Relaxed structures: R-3c TeO3(01-12) on P2/c InTaO4(010)

1 cell of TeO3(01-12) on 1 of InTaO4(010), with [2-1-10] along [100]; the film is strained by +0.5% and −1.8% in the plane and +0.1% along its normal. The learned potential PET-MAD placed the film on the substrate, for up to three pairs of terminations. DFT then relaxed up to 6 Å on each side of the interface, with the rest of the substrate held and the rest of the film rigid, and the same atoms of each slab alone.

The interface (8 In, 68 O, 8 Ta and 12 Te atoms), relaxed in r2SCAN+rVV10:
96
Lattice="4.8373 0 0 0.1197 5.1607 0 0 0 57.6" pbc="T T F"
O 3.59 0.309 7.017
O 1.304 2.278 7.017
In 4.924 3.875 7.555
Ta 2.445 1.293 8.136
O 3.54 2.853 8.655
O 1.474 4.894 8.655
O 3.467 0.305 9.803
O 1.427 2.276 9.802
Ta 2.508 3.87 10.25
In 0.03 1.29 11.056
O 3.744 3.086 11.43
O 1.271 4.654 11.429
O 3.685 0.511 12.784
O 1.212 2.07 12.784
In 0.09 3.87 13.125
Ta 2.449 1.29 13.985
O 3.526 2.906 14.397
O 1.491 4.835 14.397
O 3.466 0.326 15.577
O 1.431 2.255 15.577
Ta 2.508 3.87 15.989
In 0.03 1.29 16.849
O 3.745 3.091 17.19
O 1.272 4.65 17.19
O 3.685 0.511 18.566
O 1.212 2.07 18.566
In 0.09 3.87 18.907
Ta 2.449 1.29 19.766
O 3.526 2.906 20.178
O 1.491 4.835 20.178
O 3.466 0.326 21.358
O 1.431 2.255 21.358
Ta 2.508 3.87 21.771
In 0.03 1.29 22.63
O 3.745 3.091 22.971
O 1.272 4.65 22.971
O 3.696 0.514 24.271
O 1.191 2.079 24.381
In 4.865 3.863 24.721
Ta 2.457 1.247 25.494
O 1.599 4.723 25.85
O 3.628 2.762 26.11
O 3.516 0.134 26.888
O 1.607 2.081 27.248
Ta 2.46 3.884 27.631
In 4.794 1.157 28.102
O 0.821 4.37 28.19
O 3.741 2.688 29.131
O 2.817 0.012 29.261
O 0.5 1.032 30.32
O 1.224 3.516 30.549
Te 4.412 2.627 30.959
Te 2.153 5.156 30.962
O 2.889 1.612 31.511
O 3.672 4.216 31.618
O 0.289 2.359 32.721
O 1.377 5.037 32.712
O 3.534 0.625 34.02
O 2.859 3.201 33.984
Te 4.42 2.255 34.502
Te 2.058 4.84 34.503
O 1.144 1.316 35.029
O 0.459 3.893 34.99
O 3.732 2.117 36.285
O 2.738 4.664 36.285
O 0.365 0.297 37.544
O 1.172 2.886 37.577
Te 4.411 1.954 38.06
Te 2.053 4.535 38.061
O 2.812 1.024 38.541
O 3.616 3.608 38.58
O 0.253 1.795 39.837
O 1.367 4.409 39.836
O 3.524 0.018 41.129
O 2.837 2.589 41.095
Te 4.405 1.666 41.612
Te 2.045 4.245 41.612
O 1.131 0.739 42.131
O 0.446 3.316 42.092
O 3.719 1.54 43.388
O 2.725 4.087 43.388
O 0.471 4.88 44.646
O 1.159 2.31 44.68
Te 2.041 3.946 45.139
Te 4.4 1.361 45.218
O 2.793 0.406 45.718
O 3.591 3.016 45.734
O 1.227 3.82 46.884
O 0.246 1.192 47.054
O 2.869 2.019 48.125
O 3.675 4.495 48.312
Te 1.995 3.632 48.57
Te 4.377 1.047 48.916
O 1.19 0.057 49.355
O 0.59 2.671 49.421
O 3.695 1.043 50.58

The strained slab of R-3c TeO3(01-12) alone (36 O and 12 Te atoms), relaxed in r2SCAN+rVV10:
48
Lattice="4.8373 0 0 0.1197 5.1607 0 0 0 34.56" pbc="T T F"
O 2.749 5.154 6.567
O 1.009 3.539 7.75
O 0.308 0.997 7.816
Te 1.958 0 8.21
Te 4.448 2.576 8.563
O 2.788 1.706 8.826
O 3.565 4.171 9.011
O 1.388 5.031 10.09
O 0.361 2.399 10.25
O 3.537 0.665 11.437
O 2.877 3.213 11.426
Te 2.055 4.859 11.902
Te 4.421 2.274 11.991
O 0.461 3.909 12.438
O 1.145 1.332 12.477
O 3.733 2.133 13.733
O 2.739 4.68 13.733
O 0.366 0.313 14.992
O 1.173 2.902 15.025
Te 4.412 1.97 15.508
Te 2.054 4.551 15.509
O 2.813 1.04 15.989
O 3.617 3.624 16.028
O 0.254 1.811 17.284
O 1.368 4.425 17.284
O 2.838 2.605 18.543
O 3.525 0.034 18.576
Te 4.406 1.682 19.06
Te 2.047 4.262 19.06
O 0.448 3.332 19.54
O 1.132 0.755 19.579
O 3.72 1.556 20.835
O 2.726 4.103 20.836
O 1.16 2.326 22.128
O 0.473 4.897 22.094
Te 2.043 3.963 22.587
Te 4.402 1.377 22.666
O 2.795 0.422 23.166
O 3.593 3.032 23.182
O 1.229 3.836 24.332
O 0.248 1.208 24.503
O 2.871 2.035 25.573
O 3.676 4.511 25.76
Te 1.996 3.648 26.018
Te 4.378 1.063 26.364
O 1.192 0.073 26.803
O 0.591 2.687 26.869
O 3.697 1.06 28.028
